Relaxed surfaces of Ba4Mn6BiSbAs6 (P4mm)

Miller indices refer to the conventional cell with roughly a = 4.2 Å, c = 25.9 Å. A slab's termination, or an adsorbate's site, needn't be the most stable one. Unless it was free, the lattice is the bulk crystal's, which may come from another functional.

A (001) slab (12 As, 8 Ba, 2 Bi, 12 Mn and 2 Sb atoms, net moment 0.5 μB), relaxed in r2SCAN with the first 29 atoms held:
36
Lattice="4.208 0 0 0 4.208 0 0 0 64.9762" pbc="T T F"
As 2.104 2.104 13.143
Mn 2.104 0 14.615
Mn 0 2.104 14.615
As 0 0 16.067
Ba 2.104 2.104 17.964
As 0 0 19.843
Mn 2.104 0 21.299
Mn 0 2.104 21.299
As 2.104 2.104 22.756
Ba 0 0 24.619
As 2.104 2.104 26.531
Mn 2.104 0 27.979
Mn 0 2.104 27.979
As 0 0 29.458
Ba 2.104 2.104 31.19
Bi 0 0 33.786
Sb 2.104 2.104 34.743
Ba 0 0 37.258
As 2.104 2.104 39.029
Mn 2.104 0 40.501
Mn 0 2.104 40.501
As 0 0 41.954
Ba 2.104 2.104 43.85
As 0 0 45.73
Mn 2.104 0 47.185
Mn 0 2.104 47.185
As 2.104 2.104 48.642
Ba 0 0 50.506
As 2.104 2.104 52.417
Bi 0 0 7.713
Sb 2.104 2.104 8.857
Ba 0 0 11.336
Mn 0 2.104 53.842
Mn 2.104 0 53.857
As 0 0 55.365
Ba 2.104 2.104 56.828
